Relaxed structures from a DFT study of an O vacancy in a stack of monoclinic HfO2(010) between Mo(110) electrodes with 5.6 more O per nm²

They can include metastable forms and reference structures, such as a clean host or a free molecule. Learned potentials proposed many of the starting structures, and made any amorphous part.

A periodic cell (Hf56Mo75O123), relaxed in HSE06:
254
Lattice="10.59 0 0 -1.6816 10.0883 0 -0.1836 -0.7258 30.254" pbc="T T T"
Mo 10.126 0.994 -0.002
Mo 2.23 1.795 0.008
Mo 7.922 5.657 0.049
Mo 2.764 7.055 -0.001
Mo 8.158 8.199 0.024
Mo 0.27 9.05 0.009
Mo 7.545 0.451 0.149
Mo 4.942 2.453 0.086
Mo 7.662 3.035 0.094
Mo 2.361 4.362 0.065
Mo -0.323 3.626 0.157
Mo 0.086 6.379 0.278
Mo 3.465 0.652 2.141
Mo 0.76 -0.014 2.194
Mo 6.167 1.36 2.159
Mo 1.025 2.665 2.203
Mo 3.75 3.403 2.169
Mo 6.453 4.069 2.242
Mo 1.269 5.396 2.241
Mo 3.993 6.088 2.166
Mo 6.648 6.729 2.224
Mo -1.166 7.385 2.238
Mo 4.239 8.758 2.165
Mo 6.983 9.423 2.157
Mo 8.935 2.037 2.306
Mo 9.12 4.714 2.272
Mo 1.548 8.079 2.256
Mo 7.414 0.369 4.41
Mo 10.115 1.029 4.389
Mo 2.254 1.708 4.404
Mo 4.952 2.37 4.368
Mo 7.655 3.055 4.391
Mo 2.521 4.412 4.418
Mo 5.194 5.062 4.431
Mo 7.919 5.747 4.438
Mo 0.038 6.405 4.446
Mo 2.762 7.094 4.425
Mo 5.466 7.755 4.389
Mo 8.188 8.423 4.444
Mo 0.309 9.1 4.424
Mo 3.03 9.776 4.377
Mo -0.203 3.73 4.461
Mo 6.191 1.354 6.518
Mo 1.065 2.719 6.543
Mo 3.504 0.713 6.594
Mo 8.908 2.029 6.624
Mo 3.718 3.406 6.645
Mo 6.402 4.06 6.567
Mo 9.17 4.736 6.625
Mo 6.679 6.741 6.642
Mo 1.515 8.104 6.628
Mo 4.245 8.788 6.617
Mo 6.954 9.416 6.61
Mo 0.77 0.003 6.661
Mo 1.278 5.425 6.685
Mo 3.981 6.102 6.672
Mo -1.2 7.391 6.682
Mo 3.059 9.808 8.627
Mo 10.17 1.261 8.66
Mo 5.047 2.33 8.718
Mo 7.579 2.909 8.68
Mo 7.866 5.594 8.729
Mo 0.247 9.17 8.711
Mo 2.257 1.705 8.776
Mo -0.228 3.889 8.841
Mo 2.458 4.279 8.783
Mo 5.268 5.053 8.827
Mo 5.456 7.777 8.838
Mo 7.402 0.366 8.852
Mo 0.076 6.508 8.934
Mo 2.708 7.205 8.882
Mo 7.998 8.421 8.899
O 9.296 0.058 9.965
O 3.552 5.446 10.036
O 9.422 5.395 10.184
O -0.923 8.108 10.194
O -0.246 2.502 10.517
O 2.383 2.891 10.524
O 4.07 7.892 10.52
O 2.136 0.24 10.6
O 6.536 5.257 10.57
O 1.368 7.085 10.629
O 6.799 7.842 10.563
O 5.002 2.772 10.678
O 7.753 2.934 10.681
O 7.017 0.362 10.928
Hf 8.796 1.412 11.518
Hf 3.639 1.472 11.483
Hf 8.053 6.42 11.506
Hf 2.928 6.443 11.724
Hf 0.963 3.428 11.94
Hf 0.299 8.672 11.873
Hf 6.333 3.628 11.968
Hf 5.476 8.736 11.966
O 2.059 9.713 12.482
O 2.609 4.681 12.615
O 7.961 4.803 12.73
O 7.19 9.781 12.682
O -1.178 7.363 12.862
O 2.246 2.202 13.04
O -0.413 2.252 13.04
O 4.886 2.298 13.111
O 7.548 2.3 13.149
O 6.762 7.308 13.108
O 4.12 7.388 13.086
O 1.492 7.357 13.159
O 0.065 4.748 13.305
O 5.293 4.824 13.338
O -0.653 9.757 13.383
O 6.286 -0.305 13.553
Hf 3.674 3.699 14.111
Hf 8.976 3.696 14.108
Hf 8.176 8.71 14.064
Hf 2.867 8.78 14.156
Hf 0.161 6.435 14.524
Hf 0.976 1.363 14.566
Hf 6.267 1.438 14.591
Hf 5.468 6.472 14.57
O 9.862 0.34 15.227
O 4.505 0.404 15.24
O 3.717 5.422 15.233
O 9.04 5.408 15.234
O 2.402 2.797 15.577
O 7.714 2.822 15.631
O -1.034 7.832 15.63
O 1.598 7.865 15.649
O 6.898 7.863 15.611
O -0.229 2.799 15.668
O 5.046 2.842 15.715
O 4.243 7.851 15.706
O 1.088 5.407 16.007
O 6.385 5.407 16.034
O 1.897 0.372 16.077
O 7.186 0.398 16.106
Hf 3.626 1.449 16.744
Hf 8.94 1.425 16.712
Hf 2.812 6.478 16.722
Hf 8.11 6.477 16.705
Hf 1.051 3.689 17.14
Hf 0.23 8.717 17.148
Hf 6.358 3.692 17.166
Hf 5.526 8.739 17.164
O 3.638 -0.299 17.837
O 8.943 -0.302 17.827
O 2.785 4.74 17.824
O 8.086 4.753 17.828
O -0.368 2.311 18.193
O 4.921 2.31 18.226
O -1.203 7.361 18.178
O 4.084 7.356 18.221
O 2.271 2.318 18.276
O 7.577 2.312 18.288
O 1.445 7.352 18.304
O 6.742 7.35 18.281
O 0.146 4.753 18.637
O 1.004 -0.307 18.665
O 6.292 -0.312 18.683
O 5.434 4.755 18.657
Hf 3.709 3.715 19.325
Hf 9.007 3.704 19.308
Hf 2.869 8.748 19.328
Hf 8.174 8.742 19.314
Hf 1 1.426 19.751
Hf 6.294 1.437 19.759
Hf 0.165 6.474 19.762
Hf 5.452 6.493 19.756
O 4.562 0.385 20.443
O 9.858 0.391 20.421
O 3.721 5.44 20.449
O 9.021 5.439 20.421
O 2.437 2.822 20.806
O 7.725 2.834 20.794
O 1.602 7.878 20.842
O 6.884 7.886 20.801
O -0.211 2.832 20.853
O 5.077 2.825 20.883
O -1.045 7.872 20.867
O 4.241 7.862 20.916
O 6.372 5.445 21.238
O 1.922 0.394 21.269
O 7.204 0.397 21.266
O 1.095 5.446 21.252
Hf 3.655 1.438 21.927
Hf 8.942 1.453 21.902
Hf 2.82 6.498 21.948
Hf 8.098 6.503 21.905
Hf 1.072 3.693 22.335
Hf 6.356 3.719 22.342
Hf 0.242 8.747 22.362
Hf 5.508 8.757 22.376
O 8.918 -0.26 23.044
O 8.067 4.781 23.014
O 3.638 -0.27 23.09
O 2.78 4.777 23.062
O -0.349 2.314 23.357
O 4.931 2.328 23.402
O 7.578 2.331 23.443
O -1.206 7.384 23.377
O 2.297 2.332 23.486
O 4.07 7.383 23.473
O 6.729 7.376 23.465
O 1.451 7.405 23.565
O 1.005 -0.275 23.846
O 0.117 4.784 23.767
O 5.419 4.78 23.83
O 6.25 -0.283 23.866
Hf 3.723 3.713 24.51
Hf 9.013 3.715 24.465
Hf 8.187 8.783 24.488
Hf 2.883 8.809 24.604
Hf 0.166 6.447 24.932
Hf 1.037 1.434 24.965
Hf 6.299 1.478 24.952
Hf 5.473 6.486 24.974
O 9.076 5.416 25.644
O 9.972 0.342 25.729
O 3.79 5.374 25.744
O 4.621 0.404 25.765
O -0.205 2.832 25.915
O 7.725 2.887 25.926
O 5.111 2.847 26.043
O 2.423 2.906 26.01
O -1.018 7.878 26.013
O 6.938 7.898 25.951
O 4.274 7.803 26.231
O 1.645 7.902 26.224
O 7.32 0.377 26.313
O 1.186 5.411 26.32
O 6.443 5.474 26.402
O 2.056 0.457 26.492
Hf 8.924 1.57 27.092
Hf 8.159 6.524 27.142
Hf 3.721 1.68 27.212
Hf 2.832 6.398 27.169
Hf 0.15 8.791 27.435
Hf 5.722 8.809 27.436
Hf 0.985 3.657 27.485
Hf 6.434 3.768 27.565
O 7.389 2.196 28.349
O 8.061 4.872 28.279
O -0.526 2.675 28.358
O 8.756 -0.056 28.465
O 2.19 2.403 28.54
O 4.748 3.035 28.536
O 6.765 7.361 28.523
O 1.85 5.138 28.649
O -1.047 7.397 28.556
O 3.978 0.426 28.818
O 4.167 5.996 28.831
O 1.018 -0.189 29.005
O 4.499 8.745 29.054
Mo 4.973 4.397 30.217
Mo 5.376 7.009 30.188
Mo 2.601 8.904 30.167
